Relaxed structures from a DFT study of the asymmetric 60° grain boundary (0 -1 3)/(3 -2 3) in D023 Al3Zr

They can include metastable forms and reference structures, such as a clean host or a free molecule. Learned potentials proposed many of the starting structures, and made any amorphous part.

A form of the boundary (174 Al and 58 Zr atoms), relaxed in r2SCAN:
232
Lattice="10.6865 0 0.004 2.3464 11.8176 0.0074 0.7129 5.5559 32.2545" pbc="T T T"
Al 11.069 1.977 0.029
Zr 4.741 9.321 0.434
Zr 3.159 1.447 0.49
Zr 3.945 5.362 0.474
Al 6.099 0.874 0.84
Al 6.871 4.811 0.834
Al 7.678 8.765 0.799
Al 8.929 0.34 1.244
Al 10.519 8.208 1.216
Al 9.712 4.273 1.263
Al 2.695 7.649 1.59
Al 3.474 11.619 1.607
Al 1.899 3.712 1.661
Al 5.581 7.093 2.018
Al 6.361 11.084 2.042
Al 4.776 3.158 2.087
Al 7.607 2.635 2.527
Al 8.4 6.546 2.464
Al 9.187 10.53 2.483
Zr 10.542 2.073 2.846
Zr 11.335 5.981 2.797
Zr 12.123 9.961 2.757
Al 4.249 9.423 3.164
Al 3.43 5.431 3.273
Al 2.648 1.558 3.363
Zr 7.02 8.916 3.699
Zr 5.422 1.029 3.843
Zr 6.189 4.906 3.845
Al 9.9 8.284 4.045
Al 10.685 12.299 4.127
Al 9.113 4.383 4.163
Al 2.128 7.76 4.357
Al 2.917 11.733 4.419
Al 1.296 3.8 4.579
Al 4.979 7.238 4.815
Al 5.788 11.206 4.962
Al 4.126 3.228 5.075
Al 7.859 6.738 5.339
Al 11.286 10.01 5.52
Al 6.994 2.705 5.599
Al 8.525 10.757 5.588
Al 9.805 2.194 5.845
Al 10.637 6.15 5.771
Zr 3.728 9.53 5.83
Zr 2.921 5.632 6.001
Zr 2.023 1.5 6.364
Al 6.543 8.983 6.379
Al 5.661 5.157 6.626
Al 12.735 11.466 6.988
Al 7.234 12.866 6.99
Zr 8.364 4.683 7.149
Al 1.619 8.044 7.055
Zr 9.312 8.561 7.086
Al 11.224 3.91 7.315
Al 4.523 7.617 7.61
Zr 10.103 12.47 7.679
Al 3.554 3.408 7.845
Al 7.178 7.186 8.263
Al 6.269 3.083 8.437
Al 3.902 10.342 8.479
Al 1.988 5.744 8.627
Zr 6.81 10.308 8.795
Al 13.104 12.851 8.989
Al 11.075 7.805 9.206
Al 5.275 12.703 9.222
Al 9.208 3.119 9.346
Zr 4.813 5.488 9.312
Al 9.551 10.258 9.487
Al 3.147 7.878 9.833
Al 8.089 12.582 9.918
Zr 1.497 3.222 9.986
Al 7.715 5.377 10.058
Zr 12.323 10.221 10.265
Al 10.514 5.478 10.393
Al 6.036 7.909 10.548
Al 4.235 3.09 10.616
Al 10.855 12.544 10.695
Zr 9.021 7.856 11.012
Al 4.608 10.197 10.999
Al 2.7 5.436 11.256
Zr 6.947 2.969 11.377
Al 3.124 12.508 11.535
Al 7.488 10.163 11.551
Al 11.821 7.789 11.797
Al 9.925 3.029 12.02
Al 5.58 5.393 11.979
Zr 6.067 12.548 12.063
Al 10.314 10.096 12.245
Zr 3.935 7.654 12.539
Al 8.429 5.342 12.635
Al 2.084 2.967 12.719
Al 8.812 12.426 12.794
Al 2.498 10.061 12.978
Zr 11.357 5.374 13.242
Al 6.899 7.679 13.159
Al 4.962 2.929 13.396
Zr 11.577 12.326 13.524
Al 5.378 10.021 13.671
Al 9.737 7.64 13.79
Al 3.433 5.271 13.986
Al 7.815 2.904 14.072
Al 3.853 12.352 14.214
Zr 8.316 10.049 14.289
Al 1.912 7.598 14.516
Zr 6.211 5.169 14.687
Al 10.676 2.861 14.759
Al 6.7 12.309 14.864
Al 11.085 9.944 15.014
Al 4.786 7.566 15.208
Al 9.157 5.199 15.329
Zr 2.937 2.883 15.428
Al 9.57 12.277 15.545
Zr 3.175 9.842 15.734
Al 7.637 7.527 15.863
Al 1.321 5.148 16.005
Al 5.706 2.787 16.126
Al 12.437 12.244 16.246
Al 6.12 9.865 16.388
Zr 10.583 7.549 16.517
Al 4.188 5.114 16.706
Zr 10.821 14.508 16.823
Al 4.601 12.192 16.922
Al 8.972 9.825 17.043
Al 2.673 7.447 17.237
Al 7.058 5.082 17.387
Al 3.082 14.53 17.492
Zr 7.547 12.222 17.565
Al 11.846 9.793 17.735
Al 9.905 5.039 18.037
Zr 5.442 7.342 17.962
Al 5.943 14.487 18.179
Al 10.325 12.12 18.265
Al 4.021 9.752 18.461
Al 8.38 7.37 18.58
Zr 2.181 5.065 18.727
Al 8.796 14.462 18.855
Zr 2.401 12.017 19.009
Al 6.859 9.712 19.092
Al 11.26 7.33 19.273
Al 4.946 4.966 19.458
Al 11.674 14.425 19.532
Al 5.329 12.049 19.616
Zr 9.822 9.737 19.713
Al 3.444 7.295 20.006
Zr 7.691 4.844 20.188
Al 3.833 14.362 20.231
Al 8.178 11.998 20.272
Al 1.937 9.602 20.454
Al 10.633 4.883 20.716
Al 6.269 7.229 20.701
Zr 6.811 14.422 20.875
Al 11.058 11.955 20.995
Zr 4.737 9.535 21.239
Al 9.15 7.194 21.252
Al 2.903 4.847 21.556
Al 9.523 14.301 21.635
Al 7.722 9.482 21.704
Al 3.244 11.914 21.858
Zr 1.435 7.17 21.986
Al 6.043 12.015 22.193
Al 5.669 4.809 22.333
Zr 12.261 14.169 22.265
Al 10.61 9.513 22.418
Al 4.207 7.133 22.765
Zr 8.945 11.904 22.939
Al 4.55 14.272 22.905
Al 8.483 4.688 23.029
Al 2.683 9.586 23.045
Al 0.654 4.541 23.262
Zr 6.948 7.084 23.457
Al 11.77 11.647 23.624
Al 9.856 7.05 23.772
Al 7.489 14.309 23.814
Al 6.58 10.205 23.988
Al 10.204 13.984 24.406
Zr 3.654 4.921 24.572
Al 9.235 9.774 24.641
Al 2.533 13.482 24.936
Zr 5.394 12.708 25.102
Zr 4.446 8.83 25.165
Al 12.139 9.347 25.196
Al 6.524 4.526 25.261
Al 1.023 5.925 25.263
Al 8.097 12.234 25.625
Al 7.215 8.408 25.872
Zr 11.734 15.892 25.887
Zr 10.837 11.76 26.251
Zr 10.03 7.861 26.421
Al 3.953 15.198 26.406
Al 3.121 11.241 26.48
Al 5.233 6.634 26.663
Al 2.471 7.381 26.731
Al 6.764 14.686 26.652
Al 5.899 10.653 26.912
Al 9.632 14.164 27.176
Al 7.97 6.185 27.289
Al 8.779 10.153 27.436
Al 12.462 13.592 27.672
Al 10.841 5.658 27.832
Al 11.63 9.631 27.894
Al 3.073 5.092 28.124
Al 4.645 13.008 28.088
Al 3.858 9.107 28.206
Zr 7.569 12.485 28.406
Zr 8.336 16.362 28.408
Zr 6.737 8.475 28.553
Al 11.11 15.833 28.888
Al 10.328 11.96 28.978
Al 9.509 7.969 29.087
Zr 3.216 15.318 29.406
Zr 1.635 7.43 29.494
Zr 2.423 11.41 29.454
Al 6.151 14.756 29.725
Al 4.571 6.861 29.768
Al 5.358 10.845 29.787
Al 7.397 6.307 30.209
Al 8.177 10.299 30.233
Al 8.982 14.233 30.165
Al 10.284 5.773 30.645
Al 11.859 13.68 30.591
Al 11.062 9.742 30.661
Al 3.238 9.183 31.035
Al 4.046 13.119 30.988
Al 4.829 17.051 31.008
Al 6.887 12.58 31.418
Al 7.659 16.518 31.411
Al 6.08 8.626 31.452
Zr 9.017 8.071 31.817
Zr 9.813 12.029 31.777
Zr 10.599 15.944 31.761
Al 2.689 15.414 32.222
Al 1.886 11.465 32.255

A form of the boundary (174 Al and 58 Zr atoms), relaxed in r2SCAN:
232
Lattice="10.6865 0 0.0033 2.3464 11.8176 0.006 0.1642 1.763 32.308" pbc="T T T"
Al 1.173 5.909 0
Al 12.634 9.824 0.006
Zr 3.173 1.462 0.445
Zr 3.946 5.383 0.478
Zr 4.72 9.288 0.463
Al 6.103 0.885 0.818
Al 6.888 4.828 0.835
Al 7.652 8.736 0.825
Al 8.941 0.335 1.242
Al 9.729 4.301 1.24
Al 10.493 8.184 1.249
Al 1.917 3.752 1.64
Al 2.682 7.635 1.645
Al 3.468 11.596 1.566
Al 4.799 3.207 2.047
Al 6.359 11.037 2.013
Al 5.56 7.089 2.079
Al 7.622 2.661 2.506
Al 8.382 6.576 2.506
Al 9.181 10.476 2.476
Zr 10.56 2.103 2.772
Zr 12.111 9.901 2.775
Zr 11.333 6.011 2.851
Al 2.679 1.562 3.186
Al 4.215 9.364 3.24
Al 3.426 5.483 3.367
Zr 5.447 1.043 3.712
Zr 6.193 4.958 3.841
Zr 6.967 8.848 3.83
Al 8.347 0.405 4.07
Al 9.101 4.467 4.133
Al 9.89 8.281 4.164
Al 2.946 11.682 4.281
Al 1.279 3.889 4.553
Al 2.07 7.735 4.563
Al 5.754 11.188 4.811
Al 4.185 3.324 4.985
Al 4.934 7.166 5.054
Al 8.61 10.678 5.336
Al 9.726 2.227 5.467
Al 6.922 2.871 5.648
Al 7.793 6.639 5.57
Al 11.372 10.042 5.706
Zr 2.103 1.642 5.859
Al 10.62 6.088 5.922
Zr 3.714 9.538 5.944
Al 4.94 1.116 6.417
Zr 2.861 5.511 6.352
Al 6.436 9.089 6.61
Al 2.307 11.792 6.854
Al 5.7 5.008 7.012
Zr 7.755 0.608 7.103
Zr 9.134 8.602 7.126
Al 12.054 7.914 7.291
Al 5.235 11.514 7.568
Zr 8.584 4.642 7.691
Al 10.594 2.494 7.775
Al 4.406 7.369 7.848
Al 7.928 11.111 8.244
Al 2.435 2.533 8.492
Al 7.086 7.038 8.453
Al 11.567 4.967 8.63
Al 2.899 9.819 8.623
Zr 5.407 2.477 8.816
Al 10.887 9.836 9.001
Al 3.763 4.877 9.214
Al 12.139 12.06 9.225
Al 10.066 7.074 9.346
Zr 5.687 9.472 9.323
Al 8.167 2.44 9.497
Al 6.621 4.754 9.938
Zr 2.338 7.273 9.93
Al 4.12 11.937 9.892
Al 8.552 9.395 10.123
Zr 10.932 2.426 10.504
Al 5.076 7.086 10.615
Al 6.964 11.899 10.58
Al 9.433 4.756 10.708
Al 3.178 2.39 11.023
Zr 9.952 11.895 11.005
Al 3.567 9.451 11.277
Zr 7.821 6.97 11.387
Al 1.667 4.754 11.453
Al 6.034 2.341 11.582
Al 12.727 11.774 11.849
Al 10.818 7.077 12.009
Al 6.433 9.377 12.013
Zr 4.609 4.746 12.076
Al 8.845 2.287 12.31
Zr 4.839 11.665 12.577
Al 2.943 6.993 12.697
Al 9.331 9.357 12.661
Al 7.353 4.621 12.825
Al 1.097 2.269 13.082
Al 7.799 11.684 13.176
Zr 12.261 9.384 13.296
Al 5.848 6.933 13.415
Zr 10.129 4.528 13.535
Al 3.941 2.214 13.708
Al 10.628 11.631 13.79
Al 4.322 9.283 14.02
Al 8.719 6.921 14.09
Al 2.404 4.556 14.215
Zr 6.866 2.24 14.32
Al 2.822 11.603 14.559
Zr 7.103 9.172 14.71
Al 11.574 6.872 14.778
Al 5.242 4.501 14.892
Al 9.64 2.147 15.05
Al 5.685 11.571 15.241
Zr 3.832 6.896 15.443
Al 10.055 9.207 15.363
Al 8.122 4.475 15.571
Zr 1.739 2.033 15.787
Al 8.531 11.536 15.884
Al 2.222 9.157 16.043
Al 6.603 6.797 16.154
Al 10.985 4.438 16.265
Al 4.676 2.059 16.423
Zr 11.468 11.562 16.52
Al 5.085 9.12 16.736
Al 3.152 4.388 16.944
Zr 9.375 6.699 16.864
Al 7.522 2.024 17.066
Al 3.567 11.448 17.257
Al 7.965 9.094 17.415
Al 1.633 6.723 17.529
Zr 6.104 4.423 17.597
Al 10.385 1.992 17.748
Zr 6.341 11.355 17.988
Al 10.803 9.039 18.093
Al 4.488 6.674 18.217
Al 8.885 4.312 18.288
Al 2.579 1.964 18.518
Al 9.266 11.381 18.599
Zr 3.078 9.067 18.772
Al 7.359 6.662 18.892
Zr 0.946 4.211 19.011
Al 5.408 1.911 19.131
Al 12.11 11.326 19.225
Al 5.854 8.974 19.482
Al 3.876 4.238 19.646
Al 10.264 6.602 19.61
Zr 8.368 1.93 19.73
Al 4.362 11.308 19.997
Zr 8.598 8.849 20.231
Al 6.774 4.218 20.294
Al 2.389 6.518 20.298
Al 0.48 1.821 20.458
Al 7.173 11.254 20.725
Zr 5.386 6.625 20.921
Al 11.54 8.841 20.855
Al 9.64 4.144 21.031
Zr 3.255 1.7 21.303
Al 10.029 11.204 21.284
Al 3.774 8.838 21.599
Al 6.243 1.696 21.727
Al 8.131 6.509 21.692
Zr 2.275 11.169 21.803
Al 4.655 4.2 22.185
Al 9.087 1.658 22.415
Zr 10.868 6.322 22.377
Al 6.586 8.841 22.369
Al 5.04 11.155 22.81
Zr 7.52 4.123 22.984
Al 3.141 6.521 22.962
Al 1.068 1.535 23.082
Al 9.444 8.718 23.093
Al 2.32 3.759 23.306
Zr 7.8 11.118 23.491
Al 10.308 3.776 23.684
Al 1.639 8.628 23.677
Al 10.772 11.062 23.816
Al 6.121 6.557 23.854
Al 5.279 2.484 24.063
Al 8.801 6.226 24.459
Al 2.613 11.101 24.532
Zr 4.623 8.953 24.616
Al 7.972 2.081 24.74
Al 1.153 5.681 25.016
Zr 4.073 4.993 25.181
Zr 5.452 12.987 25.204
Al 7.507 8.587 25.295
Al 0.214 1.803 25.45
Al 6.771 4.506 25.698
Al 8.267 12.479 25.89
Zr 10.346 8.084 25.955
Zr 9.493 4.057 26.363
Al 2.587 7.507 26.385
Zr 11.104 11.953 26.448
Al 1.835 3.553 26.602
Al 5.414 6.956 26.737
Al 6.285 10.724 26.659
Al 3.481 11.368 26.84
Al 4.597 2.917 26.971
Al 8.273 6.429 27.253
Al 9.022 10.271 27.323
Al 7.453 2.407 27.496
Al 11.137 5.859 27.744
Al 11.928 9.706 27.754
Al 10.261 1.913 28.026
Al 3.317 5.314 28.144
Al 4.106 9.128 28.174
Al 4.86 13.19 28.237
Zr 6.24 4.747 28.477
Zr 7.014 8.637 28.466
Zr 7.76 12.552 28.595
Al 9.781 8.112 28.94
Al 8.992 4.231 29.067
Al 10.528 12.033 29.121
Zr 1.096 3.694 29.532
Zr 1.874 7.584 29.456
Zr 2.647 11.492 29.536
Al 4.026 3.119 29.831
Al 4.825 7.019 29.801
Al 5.585 10.934 29.801
Al 7.647 6.506 30.228
Al 6.848 2.558 30.294
Al 8.408 10.388 30.26
Al 9.739 1.999 30.741
Al 10.525 5.96 30.662
Al 11.29 9.843 30.667
Al 2.714 5.411 31.058
Al 3.478 9.294 31.067
Al 4.266 13.26 31.065
Al 5.555 4.859 31.482
Al 6.319 8.767 31.472
Al 7.104 12.71 31.489
Zr 8.487 4.307 31.844
Zr 9.261 8.212 31.829
Zr 10.034 12.133 31.862
Al 0.573 3.771 32.302
